Relaxed structures from a DFT study of H2 adsorbed on Ru(0001) precovered with 1.9 PhEt per nm²

They can include metastable forms and reference structures, such as a clean host or a free molecule. Learned potentials proposed many of the starting structures, and made any amorphous part.

A slab (C24H32Ru100), relaxed in rev-vdW-DF2 with the first 50 atoms held:
156
Lattice="13.5531 0 0 -6.7765 11.7373 0 0 0 25" pbc="T T F"
Ru 0 1.565 6
Ru 2.711 1.565 6
Ru 5.421 1.565 6
Ru 8.132 1.565 6
Ru 10.842 1.565 6
Ru -1.355 3.912 6
Ru 1.355 3.912 6
Ru 4.066 3.912 6
Ru 6.777 3.912 6
Ru 9.487 3.912 6
Ru -2.711 6.26 6
Ru 0 6.26 6
Ru 2.711 6.26 6
Ru 5.421 6.26 6
Ru 8.132 6.26 6
Ru -4.066 8.607 6
Ru -1.355 8.607 6
Ru 1.355 8.607 6
Ru 4.066 8.607 6
Ru 6.776 8.607 6
Ru -5.421 10.955 6
Ru -2.711 10.955 6
Ru 0 10.955 6
Ru 2.711 10.955 6
Ru 5.421 10.955 6
Ru 1.355 0.782 8.138
Ru 4.066 0.782 8.138
Ru 6.777 0.782 8.138
Ru 9.487 0.782 8.138
Ru 12.198 0.782 8.138
Ru 0 3.13 8.138
Ru 2.711 3.13 8.138
Ru 5.421 3.13 8.138
Ru 8.132 3.13 8.138
Ru 10.843 3.13 8.138
Ru -1.355 5.477 8.138
Ru 1.355 5.477 8.138
Ru 4.066 5.477 8.138
Ru 6.777 5.477 8.138
Ru 9.487 5.477 8.138
Ru -2.711 7.825 8.138
Ru 0 7.825 8.138
Ru 2.711 7.825 8.138
Ru 5.421 7.825 8.138
Ru 8.132 7.825 8.138
Ru -4.066 10.172 8.138
Ru -1.355 10.172 8.138
Ru 1.355 10.172 8.138
Ru 4.066 10.172 8.138
Ru 6.777 10.172 8.138
Ru 6.772 3.913 10.247
Ru -1.347 8.607 10.247
Ru 5.422 10.965 10.245
Ru -0.007 1.564 10.276
Ru 2.71 1.569 10.275
Ru 5.425 1.564 10.27
Ru 8.127 1.565 10.288
Ru 10.843 1.563 10.268
Ru -1.351 3.909 10.276
Ru 1.358 3.916 10.286
Ru 4.071 3.906 10.274
Ru 9.49 3.92 10.284
Ru 8.137 6.249 10.257
Ru -2.708 6.267 10.283
Ru 0.002 6.268 10.273
Ru 2.704 6.258 10.276
Ru 5.432 6.255 10.283
Ru -4.058 8.619 10.253
Ru 1.352 8.607 10.267
Ru 4.08 8.6 10.28
Ru 6.765 8.606 10.262
Ru -0.002 10.946 10.29
Ru -5.43 10.952 10.284
Ru -2.721 10.951 10.283
Ru 2.714 10.957 10.292
Ru 1.388 0.806 12.338
Ru 4.026 0.775 12.317
Ru 6.794 0.763 12.341
Ru 9.482 0.774 12.345
Ru 2.673 3.118 12.326
Ru 0.011 3.175 12.33
Ru 10.861 3.174 12.32
Ru -1.355 5.444 12.347
Ru 1.393 5.447 12.331
Ru 4.032 5.485 12.341
Ru 9.513 5.47 12.327
Ru -2.719 7.816 12.341
Ru 2.741 7.785 12.315
Ru 5.402 7.801 12.328
Ru -4.074 10.213 12.331
Ru 1.352 10.177 12.33
Ru 5.369 3.096 12.432
Ru 8.158 3.115 12.366
Ru 6.782 5.487 12.367
Ru 8.12 7.84 12.376
Ru -1.359 10.19 12.389
Ru 4.048 10.154 12.363
Ru 6.774 10.181 12.356
Ru 12.21 0.859 12.472
Ru 0.078 7.802 12.485
H 8.442 8.454 13.938
H 7.969 7.652 14.082
C 10.868 0.119 14.395
C 6.68 2.396 14.428
C 5.36 4.47 14.435
C -1.259 7.048 14.379
C 13.313 0.197 14.469
C 7.918 3.15 14.508
C 7.841 4.589 14.488
C 6.573 5.266 14.505
C -2.48 7.831 14.47
C 0.115 9.069 14.495
C -2.364 9.27 14.502
C 5.377 9.733 14.49
C -1.081 9.906 14.531
C 4.109 10.406 14.496
C 6.61 10.478 14.493
C 12.068 0.907 14.616
C 5.384 3.031 14.568
H -1.355 5.973 14.628
C 0.045 7.632 14.623
H 9.913 0.605 14.674
H 0.682 0.729 14.746
H 6.738 1.33 14.708
H 4.42 4.973 14.716
H 2.916 7.669 14.728
H 0.201 3.225 14.767
H 8.733 5.149 14.798
H 5.403 8.683 14.808
H 1.05 9.559 14.796
H -3.234 9.856 14.824
H 11.225 2.868 14.875
H 1.171 5.825 14.889
H -3.353 7.362 14.93
H 3.248 9.908 14.941
H 4.216 1.27 14.958
H 8.79 2.68 14.968
H 3.304 2.779 15.019
H 6.507 6.259 14.957
H 7.483 10.036 14.978
H -0.997 10.896 14.986
C 4.273 2.324 15.304
C 11.931 2.194 15.411
C 1.037 6.796 15.413
C -0.332 2.947 15.7
C 2.396 7.42 15.679
H -0.546 3.884 16.237
H 3.047 6.713 16.215
H 0.362 2.353 16.314
H 2.319 8.334 16.287
H 11.441 1.938 16.372
H 0.562 6.551 16.384
C 4.457 2.374 16.826
H 5.402 1.896 17.128
H 4.479 3.415 17.184
H 3.633 1.855 17.339

A slab (C24H32Ru100), relaxed in rev-vdW-DF2 with the first 50 atoms held:
156
Lattice="13.5531 0 0 -6.7765 11.7373 0 0 0 25" pbc="T T F"
Ru 0 1.565 6
Ru 2.711 1.565 6
Ru 5.421 1.565 6
Ru 8.132 1.565 6
Ru 10.842 1.565 6
Ru -1.355 3.912 6
Ru 1.355 3.912 6
Ru 4.066 3.912 6
Ru 6.777 3.912 6
Ru 9.487 3.912 6
Ru -2.711 6.26 6
Ru 0 6.26 6
Ru 2.711 6.26 6
Ru 5.421 6.26 6
Ru 8.132 6.26 6
Ru -4.066 8.607 6
Ru -1.355 8.607 6
Ru 1.355 8.607 6
Ru 4.066 8.607 6
Ru 6.776 8.607 6
Ru -5.421 10.955 6
Ru -2.711 10.955 6
Ru 0 10.955 6
Ru 2.711 10.955 6
Ru 5.421 10.955 6
Ru 1.355 0.782 8.138
Ru 4.066 0.782 8.138
Ru 6.777 0.782 8.138
Ru 9.487 0.782 8.138
Ru 12.198 0.782 8.138
Ru 0 3.13 8.138
Ru 2.711 3.13 8.138
Ru 5.421 3.13 8.138
Ru 8.132 3.13 8.138
Ru 10.843 3.13 8.138
Ru -1.355 5.477 8.138
Ru 1.355 5.477 8.138
Ru 4.066 5.477 8.138
Ru 6.777 5.477 8.138
Ru 9.487 5.477 8.138
Ru -2.711 7.825 8.138
Ru 0 7.825 8.138
Ru 2.711 7.825 8.138
Ru 5.421 7.825 8.138
Ru 8.132 7.825 8.138
Ru -4.066 10.172 8.138
Ru -1.355 10.172 8.138
Ru 1.355 10.172 8.138
Ru 4.066 10.172 8.138
Ru 6.777 10.172 8.138
Ru 10.84 1.566 10.249
Ru 4.064 3.915 10.247
Ru 0.001 1.572 10.256
Ru 2.724 1.561 10.266
Ru 5.42 1.554 10.275
Ru 8.131 1.565 10.265
Ru -1.356 3.901 10.282
Ru 1.361 3.912 10.29
Ru 6.771 3.917 10.285
Ru 9.485 3.904 10.28
Ru 5.42 6.249 10.273
Ru -2.709 6.258 10.264
Ru -0.001 6.261 10.287
Ru 2.716 6.252 10.274
Ru 8.133 6.263 10.282
Ru -4.061 8.605 10.258
Ru -1.354 8.608 10.26
Ru 1.353 8.603 10.278
Ru 4.068 8.606 10.275
Ru 6.778 8.602 10.276
Ru -2.705 10.947 10.271
Ru 2.711 10.948 10.269
Ru -5.417 10.958 10.274
Ru 0.001 10.95 10.268
Ru 5.417 10.959 10.277
Ru 1.325 0.775 12.328
Ru 4.068 0.762 12.32
Ru 6.787 0.771 12.307
Ru 0.007 3.142 12.334
Ru 8.137 3.139 12.344
Ru -1.328 5.476 12.314
Ru 6.823 5.507 12.347
Ru 9.462 5.495 12.309
Ru 0.031 7.808 12.319
Ru 8.12 7.808 12.322
Ru 2.689 7.856 12.325
Ru 5.436 7.851 12.338
Ru 4.035 10.132 12.346
Ru 1.359 10.159 12.313
Ru 9.46 0.749 12.401
Ru 12.183 0.798 12.357
Ru 2.687 3.104 12.366
Ru 5.449 3.11 12.364
Ru 10.827 3.183 12.423
Ru 1.314 5.497 12.352
Ru 4.067 5.534 12.418
Ru -2.699 7.773 12.439
Ru -4.084 10.183 12.417
Ru 6.78 10.191 12.362
Ru -1.292 10.187 12.464
H 5.451 9.386 13.442
H -6.156 11.412 13.566
C 9.511 2.622 14.438
C 2.81 4.765 14.414
C 5.272 4.777 14.438
C 10.442 0.323 14.513
C 11.791 0.862 14.496
C 9.308 1.187 14.539
C 11.952 2.296 14.472
C 4.048 2.619 14.493
C 2.793 3.318 14.509
C 5.302 3.328 14.509
C -3.396 8.131 14.527
C -1.966 8.146 14.527
C -4.135 9.388 14.516
C -3.428 10.629 14.518
C -1.966 10.639 14.538
C 10.832 3.201 14.571
C 4.037 5.523 14.556
C -1.221 9.412 14.572
H 8.668 3.272 14.73
H 1.876 5.29 14.684
H 6.196 5.309 14.721
H 4.051 1.576 14.819
H -0.618 2.7 14.758
H 3.538 11.022 14.84
H 12.583 0.262 14.949
H 8.353 0.826 14.929
H 1.919 2.827 14.944
H -1.612 4.995 14.934
H -3.913 7.257 14.927
H -1.445 7.27 14.923
H -5.164 9.374 14.884
H -3.954 11.509 14.898
H 6.171 2.845 14.963
H 10.178 5.196 14.952
H 3.158 7.441 14.961
H 4.922 7.413 15.05
H 0.697 8.521 14.994
H -1.474 11.522 14.96
H 0.688 10.284 15.056
C -2.557 4.524 15.276
C 4.018 6.832 15.309
C 0.097 9.389 15.325
C 10.995 4.389 16.804
C 3.936 6.626 16.827
C -0.115 9.33 16.844
H -1.733 3.745 17.143
H 3.022 6.077 17.103
H -0.685 8.431 17.128
H 10.052 3.944 17.158
H 4.799 6.048 17.193
H -0.674 10.208 17.201
H -2.444 5.372 17.284
H 3.925 7.592 17.353
H 0.85 9.299 17.372

A slab (C24H32Ru100), relaxed in rev-vdW-DF2 with the first 50 atoms held:
156
Lattice="13.5531 0 0 -6.7765 11.7373 0 0 0 25" pbc="T T F"
Ru 0 1.565 6
Ru 2.711 1.565 6
Ru 5.421 1.565 6
Ru 8.132 1.565 6
Ru 10.842 1.565 6
Ru -1.355 3.912 6
Ru 1.355 3.912 6
Ru 4.066 3.912 6
Ru 6.777 3.912 6
Ru 9.487 3.912 6
Ru -2.711 6.26 6
Ru 0 6.26 6
Ru 2.711 6.26 6
Ru 5.421 6.26 6
Ru 8.132 6.26 6
Ru -4.066 8.607 6
Ru -1.355 8.607 6
Ru 1.355 8.607 6
Ru 4.066 8.607 6
Ru 6.776 8.607 6
Ru -5.421 10.955 6
Ru -2.711 10.955 6
Ru 0 10.955 6
Ru 2.711 10.955 6
Ru 5.421 10.955 6
Ru 1.355 0.782 8.138
Ru 4.066 0.782 8.138
Ru 6.777 0.782 8.138
Ru 9.487 0.782 8.138
Ru 12.198 0.782 8.138
Ru 0 3.13 8.138
Ru 2.711 3.13 8.138
Ru 5.421 3.13 8.138
Ru 8.132 3.13 8.138
Ru 10.843 3.13 8.138
Ru -1.355 5.477 8.138
Ru 1.355 5.477 8.138
Ru 4.066 5.477 8.138
Ru 6.777 5.477 8.138
Ru 9.487 5.477 8.138
Ru -2.711 7.825 8.138
Ru 0 7.825 8.138
Ru 2.711 7.825 8.138
Ru 5.421 7.825 8.138
Ru 8.132 7.825 8.138
Ru -4.066 10.172 8.138
Ru -1.355 10.172 8.138
Ru 1.355 10.172 8.138
Ru 4.066 10.172 8.138
Ru 6.777 10.172 8.138
Ru 6.773 3.913 10.247
Ru -1.351 8.607 10.244
Ru 5.421 10.963 10.247
Ru -0.007 1.564 10.276
Ru 2.71 1.569 10.274
Ru 5.424 1.566 10.268
Ru 8.127 1.566 10.287
Ru 10.843 1.562 10.269
Ru -1.351 3.91 10.278
Ru 1.358 3.914 10.284
Ru 4.071 3.907 10.274
Ru 9.491 3.921 10.286
Ru 8.138 6.248 10.258
Ru -2.709 6.268 10.284
Ru 0.002 6.265 10.273
Ru 2.706 6.259 10.275
Ru 5.432 6.255 10.285
Ru -4.059 8.618 10.254
Ru 1.353 8.61 10.265
Ru 4.077 8.601 10.284
Ru 6.766 8.605 10.263
Ru 0 10.948 10.287
Ru -5.43 10.951 10.284
Ru -2.722 10.95 10.286
Ru 2.713 10.958 10.289
Ru 1.388 0.806 12.335
Ru 4.022 0.777 12.316
Ru 6.79 0.774 12.339
Ru 9.475 0.772 12.344
Ru 2.671 3.12 12.327
Ru 0.011 3.172 12.331
Ru 10.862 3.167 12.323
Ru -1.349 5.441 12.343
Ru 1.393 5.445 12.327
Ru 4.029 5.491 12.344
Ru 9.52 5.469 12.331
Ru 2.739 7.787 12.314
Ru 5.401 7.802 12.332
Ru -4.077 10.211 12.333
Ru 1.35 10.179 12.338
Ru 5.368 3.095 12.433
Ru 8.16 3.116 12.369
Ru 6.78 5.486 12.365
Ru -2.712 7.817 12.351
Ru 0.061 7.789 12.441
Ru 8.124 7.835 12.377
Ru -1.36 10.2 12.378
Ru 4.04 10.153 12.368
Ru 6.776 10.177 12.36
Ru 12.214 0.849 12.459
H 8.451 8.419 13.954
H 7.997 7.614 14.085
C 10.842 0.026 14.405
C 6.65 2.38 14.429
C 5.373 4.479 14.433
C -1.145 7.116 14.429
C 0.079 9.248 14.433
C 13.288 0.191 14.473
C 7.903 3.11 14.511
C 7.856 4.547 14.489
C 6.601 5.251 14.502
C -2.418 7.816 14.486
C -2.402 9.259 14.495
C 5.427 9.689 14.486
C -1.168 9.989 14.522
C 4.133 10.316 14.506
C 6.631 10.476 14.498
C 12.019 0.858 14.605
C 5.368 3.041 14.569
C 0.117 7.805 14.576
H 9.875 0.482 14.686
H 6.687 1.313 14.713
H 4.442 5.003 14.712
H -1.155 6.047 14.702
H 0.993 9.795 14.72
H 0.636 0.752 14.76
H 11.143 2.814 14.827
H 0.119 3.195 14.788
H 8.758 5.091 14.799
H 5.488 8.637 14.794
H -3.309 9.787 14.812
H -3.261 7.296 14.948
H 4.164 1.304 14.962
H 8.766 2.619 14.968
H 3.28 2.829 15.008
H 1.308 6.077 15.013
H 6.555 6.241 14.963
H 2.218 7.586 14.968
H 3.294 9.776 14.951
H 7.522 10.06 14.975
H -1.154 10.985 14.972
C 4.239 2.358 15.302
C 1.258 7.144 15.308
C 11.841 2.15 15.387
C -0.441 2.922 15.707
H -0.683 3.863 16.225
H 11.326 1.897 16.335
H 0.24 2.345 16.353
C 4.413 2.414 16.825
C 1.125 7.27 16.831
H 5.348 1.922 17.137
H 1.107 8.326 17.142
H 4.449 3.457 17.177
H 0.194 6.8 17.184
H 3.577 1.911 17.335
H 1.968 6.779 17.341

A slab (C24H32Ru100), relaxed in rev-vdW-DF2 with the first 50 atoms held:
156
Lattice="13.5531 0 0 -6.7765 11.7373 0 0 0 25" pbc="T T F"
Ru 0 1.565 6
Ru 2.711 1.565 6
Ru 5.421 1.565 6
Ru 8.132 1.565 6
Ru 10.842 1.565 6
Ru -1.355 3.912 6
Ru 1.355 3.912 6
Ru 4.066 3.912 6
Ru 6.777 3.912 6
Ru 9.487 3.912 6
Ru -2.711 6.26 6
Ru 0 6.26 6
Ru 2.711 6.26 6
Ru 5.421 6.26 6
Ru 8.132 6.26 6
Ru -4.066 8.607 6
Ru -1.355 8.607 6
Ru 1.355 8.607 6
Ru 4.066 8.607 6
Ru 6.776 8.607 6
Ru -5.421 10.955 6
Ru -2.711 10.955 6
Ru 0 10.955 6
Ru 2.711 10.955 6
Ru 5.421 10.955 6
Ru 1.355 0.782 8.138
Ru 4.066 0.782 8.138
Ru 6.777 0.782 8.138
Ru 9.487 0.782 8.138
Ru 12.198 0.782 8.138
Ru 0 3.13 8.138
Ru 2.711 3.13 8.138
Ru 5.421 3.13 8.138
Ru 8.132 3.13 8.138
Ru 10.843 3.13 8.138
Ru -1.355 5.477 8.138
Ru 1.355 5.477 8.138
Ru 4.066 5.477 8.138
Ru 6.777 5.477 8.138
Ru 9.487 5.477 8.138
Ru -2.711 7.825 8.138
Ru 0 7.825 8.138
Ru 2.711 7.825 8.138
Ru 5.421 7.825 8.138
Ru 8.132 7.825 8.138
Ru -4.066 10.172 8.138
Ru -1.355 10.172 8.138
Ru 1.355 10.172 8.138
Ru 4.066 10.172 8.138
Ru 6.777 10.172 8.138
Ru 5.421 1.565 10.245
Ru -1.356 3.916 10.245
Ru 4.064 8.608 10.247
Ru -0.004 1.562 10.274
Ru 2.713 1.569 10.267
Ru 8.139 1.569 10.267
Ru 10.847 1.562 10.266
Ru 1.348 3.913 10.289
Ru 4.061 3.91 10.288
Ru 6.78 3.912 10.283
Ru 9.494 3.92 10.293
Ru -2.715 6.261 10.269
Ru 0 6.256 10.264
Ru 2.712 6.259 10.286
Ru 5.423 6.26 10.263
Ru 8.131 6.254 10.265
Ru -4.058 8.615 10.272
Ru -1.359 8.608 10.277
Ru 1.359 8.617 10.281
Ru 6.772 8.611 10.275
Ru -5.42 10.949 10.273
Ru 5.425 10.945 10.296
Ru -2.708 10.964 10.286
Ru -0.003 10.962 10.284
Ru 2.712 10.954 10.271
Ru 1.344 0.751 12.321
Ru 9.501 0.79 12.317
Ru 12.211 0.77 12.328
Ru 2.703 3.149 12.339
Ru 8.146 3.138 12.34
Ru 1.355 5.462 12.336
Ru 4.048 5.47 12.338
Ru 6.808 5.476 12.323
Ru 9.446 5.478 12.343
Ru -2.7 7.869 12.318
Ru -0.035 7.869 12.307
Ru -1.351 10.129 12.348
Ru -4.083 10.17 12.327
Ru 1.347 10.171 12.345
Ru 6.806 10.218 12.34
Ru 4.028 0.765 12.409
Ru 6.815 0.77 12.372
Ru 0.019 3.103 12.386
Ru 10.829 3.12 12.363
Ru 5.425 3.166 12.363
Ru -1.347 5.543 12.438
Ru 2.661 7.801 12.391
Ru 5.429 7.807 12.355
Ru 8.157 7.832 12.419
Ru 4.064 10.209 12.407
H 8.147 7.369 14.065
H 8.265 8.337 14.054
C 5.326 0.122 14.441
C 4.151 2.287 14.426
C -2.557 4.731 14.442
C -0.103 4.928 14.434
C 2.667 9.277 14.405
C 4.075 0.842 14.548
C 6.608 0.794 14.512
C 6.631 2.235 14.469
C -1.156 2.684 14.498
C 5.41 2.998 14.507
C 11.08 3.284 14.499
C 0.03 3.483 14.52
C 3.912 7.138 14.453
C 2.66 7.838 14.53
C 5.17 7.854 14.493
C 5.134 9.299 14.475
C 3.898 10.043 14.547
C -1.39 5.576 14.576
H 3.25 2.853 14.718
H 10.03 5.184 14.718
H 0.778 5.515 14.736
H 3.919 6.076 14.742
H 1.733 9.792 14.694
H -1.47 10.795 14.729
H 12.493 1.644 14.817
H 7.558 2.745 14.767
H 6.048 9.827 14.785
H 9.854 0.254 14.949
H 5.429 4.001 14.942
H 6.032 7.357 14.944
H 7.452 0.266 14.964
H 1.975 0.684 14.976
H 10.261 2.736 14.973
H 0.942 3.07 14.958
H 1.782 7.348 14.955
H -2.419 7.416 14.983
H -0.664 7.551 15.002
H -3.927 10.892 15.047
H 11.588 0.088 15.26
C 2.928 0.226 15.315
C -1.498 6.891 15.31
C 3.846 11.309 15.369
C 3.085 0.387 16.833
C -1.502 6.709 16.834
C 3.567 11.041 16.854
H 2.59 10.552 16.995
H 3.133 1.449 17.116
H -2.351 6.086 17.154
H -0.577 6.218 17.174
H -2.766 11.641 17.185
H -1.58 7.68 17.344
H 4.336 10.382 17.284
H 10.338 0.243 17.428
H -4.538 11.667 17.366

A slab (C24H32Ru100), relaxed in rev-vdW-DF2 with the first 50 atoms held:
156
Lattice="13.5531 0 0 -6.7765 11.7373 0 0 0 25" pbc="T T F"
Ru 0 1.565 6
Ru 2.711 1.565 6
Ru 5.421 1.565 6
Ru 8.132 1.565 6
Ru 10.842 1.565 6
Ru -1.355 3.912 6
Ru 1.355 3.912 6
Ru 4.066 3.912 6
Ru 6.777 3.912 6
Ru 9.487 3.912 6
Ru -2.711 6.26 6
Ru 0 6.26 6
Ru 2.711 6.26 6
Ru 5.421 6.26 6
Ru 8.132 6.26 6
Ru -4.066 8.607 6
Ru -1.355 8.607 6
Ru 1.355 8.607 6
Ru 4.066 8.607 6
Ru 6.776 8.607 6
Ru -5.421 10.955 6
Ru -2.711 10.955 6
Ru 0 10.955 6
Ru 2.711 10.955 6
Ru 5.421 10.955 6
Ru 1.355 0.782 8.138
Ru 4.066 0.782 8.138
Ru 6.777 0.782 8.138
Ru 9.487 0.782 8.138
Ru 12.198 0.782 8.138
Ru 0 3.13 8.138
Ru 2.711 3.13 8.138
Ru 5.421 3.13 8.138
Ru 8.132 3.13 8.138
Ru 10.843 3.13 8.138
Ru -1.355 5.477 8.138
Ru 1.355 5.477 8.138
Ru 4.066 5.477 8.138
Ru 6.777 5.477 8.138
Ru 9.487 5.477 8.138
Ru -2.711 7.825 8.138
Ru 0 7.825 8.138
Ru 2.711 7.825 8.138
Ru 5.421 7.825 8.138
Ru 8.132 7.825 8.138
Ru -4.066 10.172 8.138
Ru -1.355 10.172 8.138
Ru 1.355 10.172 8.138
Ru 4.066 10.172 8.138
Ru 6.777 10.172 8.138
Ru 8.137 1.565 10.248
Ru 1.355 3.916 10.244
Ru -4.069 8.607 10.244
Ru 0.011 1.562 10.275
Ru 2.708 1.559 10.262
Ru 5.419 1.569 10.263
Ru 10.84 1.565 10.269
Ru -1.35 3.913 10.294
Ru 4.058 3.917 10.287
Ru 6.772 3.912 10.274
Ru 9.487 3.904 10.292
Ru -2.715 6.261 10.291
Ru 0.002 6.26 10.267
Ru 2.71 6.255 10.277
Ru 5.422 6.263 10.275
Ru 8.134 6.262 10.269
Ru -1.355 8.613 10.274
Ru 1.358 8.606 10.275
Ru 4.065 8.609 10.289
Ru 6.782 8.606 10.277
Ru -5.418 10.947 10.287
Ru -2.704 10.956 10.26
Ru 0.011 10.957 10.286
Ru 2.709 10.963 10.278
Ru 5.418 10.954 10.278
Ru 12.223 0.744 12.32
Ru 1.359 0.767 12.33
Ru 4.067 0.787 12.309
Ru 5.413 3.14 12.329
Ru 10.846 3.143 12.335
Ru -1.363 5.474 12.34
Ru 6.737 5.476 12.32
Ru 9.504 5.459 12.341
Ru 5.381 7.814 12.331
Ru 0.019 7.864 12.317
Ru 2.721 7.867 12.33
Ru 4.097 10.142 12.335
Ru -1.346 10.175 12.328
Ru 6.739 10.19 12.349
Ru 6.745 0.768 12.362
Ru -0.014 3.11 12.372
Ru 2.736 3.11 12.367
Ru 8.124 3.153 12.377
Ru 1.353 5.537 12.427
Ru 4.111 5.496 12.352
Ru -2.683 7.815 12.367
Ru 8.088 7.793 12.423
Ru 1.351 10.127 12.354
Ru -4.055 10.206 12.374
Ru 9.552 0.77 12.458
C 8.101 0.029 14.397
C 2.617 4.744 14.428
C 0.159 4.82 14.433
C 9.372 7.141 14.433
C 8.132 9.266 14.431
C 6.895 0.827 14.498
C 9.499 2.044 14.488
C 7.022 2.263 14.487
C 1.322 2.626 14.492
C 8.313 2.89 14.519
C 2.598 3.296 14.507
C 0.093 3.371 14.511
C -2.916 7.848 14.509
C -2.939 9.288 14.487
C -4.181 10.014 14.514
C 9.42 0.607 14.6
C 1.41 5.535 14.563
C 8.101 7.823 14.56
H 12.282 0.665 14.714
H 3.563 5.244 14.701
H -0.751 5.368 14.727
H 9.386 6.077 14.721
H 7.208 9.802 14.71
H 1.226 10.698 14.664
H 1.287 1.574 14.802
H 10.439 2.522 14.795
H 6.153 2.862 14.789
H -2.025 9.815 14.791
H 5.997 0.38 14.932
H 3.767 10.538 14.897
H 3.456 2.785 14.952
H -0.791 2.919 14.964
H 8.402 3.881 14.973
H 6.89 6.104 14.993
H -2.06 7.345 14.965
H 2.35 7.418 14.99
H 0.586 7.467 15.001
H 6.01 7.633 15.005
H -4.2 11.015 14.952
C 1.454 6.848 15.307
C 6.968 7.164 15.31
C 3.632 11.517 15.405
C 11.767 0.411 15.666
H 10.854 4.635 15.993
H 5.647 11.444 16.2
H 11.687 1.325 16.275
H 3.155 11.287 16.379
H 10.855 4.652 16.746
C 1.46 6.654 16.829
C 7.144 7.255 16.831
H 2.339 6.074 17.149
H 0.56 6.114 17.163
H 8.076 6.765 17.152
H 7.186 8.305 17.16
H 1.487 7.625 17.348
H 6.305 6.769 17.352

A slab (C24H32Ru100), relaxed in rev-vdW-DF2 with the first 50 atoms held:
156
Lattice="13.5531 0 0 -6.7765 11.7373 0 0 0 25" pbc="T T F"
Ru 0 1.565 6
Ru 2.711 1.565 6
Ru 5.421 1.565 6
Ru 8.132 1.565 6
Ru 10.842 1.565 6
Ru -1.355 3.912 6
Ru 1.355 3.912 6
Ru 4.066 3.912 6
Ru 6.777 3.912 6
Ru 9.487 3.912 6
Ru -2.711 6.26 6
Ru 0 6.26 6
Ru 2.711 6.26 6
Ru 5.421 6.26 6
Ru 8.132 6.26 6
Ru -4.066 8.607 6
Ru -1.355 8.607 6
Ru 1.355 8.607 6
Ru 4.066 8.607 6
Ru 6.776 8.607 6
Ru -5.421 10.955 6
Ru -2.711 10.955 6
Ru 0 10.955 6
Ru 2.711 10.955 6
Ru 5.421 10.955 6
Ru 1.355 0.782 8.138
Ru 4.066 0.782 8.138
Ru 6.777 0.782 8.138
Ru 9.487 0.782 8.138
Ru 12.198 0.782 8.138
Ru 0 3.13 8.138
Ru 2.711 3.13 8.138
Ru 5.421 3.13 8.138
Ru 8.132 3.13 8.138
Ru 10.843 3.13 8.138
Ru -1.355 5.477 8.138
Ru 1.355 5.477 8.138
Ru 4.066 5.477 8.138
Ru 6.777 5.477 8.138
Ru 9.487 5.477 8.138
Ru -2.711 7.825 8.138
Ru 0 7.825 8.138
Ru 2.711 7.825 8.138
Ru 5.421 7.825 8.138
Ru 8.132 7.825 8.138
Ru -4.066 10.172 8.138
Ru -1.355 10.172 8.138
Ru 1.355 10.172 8.138
Ru 4.066 10.172 8.138
Ru 6.777 10.172 8.138
Ru 6.775 3.913 10.243
Ru -1.351 8.607 10.247
Ru 5.422 10.96 10.244
Ru -0.004 1.559 10.278
Ru 2.711 1.567 10.276
Ru 5.423 1.566 10.269
Ru 8.127 1.565 10.29
Ru 10.847 1.562 10.271
Ru -1.352 3.909 10.277
Ru 1.359 3.917 10.286
Ru 4.073 3.909 10.276
Ru 9.49 3.915 10.277
Ru 5.426 6.25 10.288
Ru -2.699 6.263 10.286
Ru -0.001 6.268 10.277
Ru 2.706 6.259 10.277
Ru 8.138 6.261 10.261
Ru -4.07 8.612 10.262
Ru 1.353 8.606 10.268
Ru 4.078 8.604 10.275
Ru 6.776 8.599 10.259
Ru -0.002 10.946 10.292
Ru -5.432 10.958 10.289
Ru -2.717 10.955 10.275
Ru 2.716 10.957 10.293
Ru 1.394 0.801 12.344
Ru 4.024 0.781 12.32
Ru 6.794 0.763 12.34
Ru 9.476 0.774 12.345
Ru 2.676 3.12 12.328
Ru 0.01 3.172 12.33
Ru 10.864 3.169 12.323
Ru 1.388 5.449 12.332
Ru 4.03 5.493 12.348
Ru 9.496 5.482 12.326
Ru 2.74 7.784 12.318
Ru 5.429 7.808 12.326
Ru 8.135 7.831 12.31
Ru -4.081 10.185 12.328
Ru 1.353 10.18 12.332
Ru 5.379 3.095 12.428
Ru 8.159 3.118 12.364
Ru -1.361 5.435 12.35
Ru 6.791 5.51 12.38
Ru -2.742 7.814 12.361
Ru 6.796 10.149 12.375
Ru -1.366 10.194 12.38
Ru 4.05 10.151 12.359
Ru 12.211 0.847 12.466
Ru 0.067 7.811 12.47
C 10.913 0.058 14.393
C 6.654 2.451 14.436
C 5.401 4.569 14.427
C -1.363 7.073 14.392
C 13.36 0.159 14.472
C 7.915 3.168 14.509
C 7.882 4.608 14.503
C 6.637 5.324 14.524
C -2.567 7.876 14.497
C 0.047 9.077 14.492
C -2.431 9.311 14.502
C 5.444 9.687 14.505
C -1.137 9.929 14.525
C 4.166 10.346 14.495
C 6.666 10.442 14.516
C 12.105 0.859 14.61
C 5.38 3.127 14.563
H -1.469 6.002 14.646
C -0.042 7.641 14.609
H 9.954 0.537 14.667
H 0.723 0.703 14.747
H 6.679 1.385 14.722
H 4.472 5.101 14.697
H 2.828 7.645 14.727
H 0.201 3.203 14.766
H 8.792 5.14 14.81
H 5.478 8.635 14.817
H 0.988 9.554 14.797
H -3.295 9.913 14.81
H 11.23 2.801 14.887
H 1.062 5.822 14.889
H -3.465 7.43 14.932
H 3.309 9.839 14.938
H 4.187 1.399 15.009
H 8.776 2.668 14.96
H 3.285 2.915 14.976
H 6.608 6.328 14.954
H 7.56 9.991 14.955
H -1.039 10.924 14.968
C 4.244 2.466 15.307
C 11.952 2.138 15.415
C 0.936 6.797 15.409
C -0.324 2.914 15.7
C 2.301 7.408 15.677
H -0.554 3.846 16.24
H 2.942 6.696 16.22
H 0.383 2.332 16.312
H 2.232 8.326 16.28
H 11.474 1.869 16.378
H 0.456 6.56 16.379
C 4.389 2.592 16.829
H 4.393 3.649 17.138
H 5.329 2.137 17.177
H 3.556 2.091 17.344
H 8.117 7.908 18.201
H 7.969 7.542 18.839
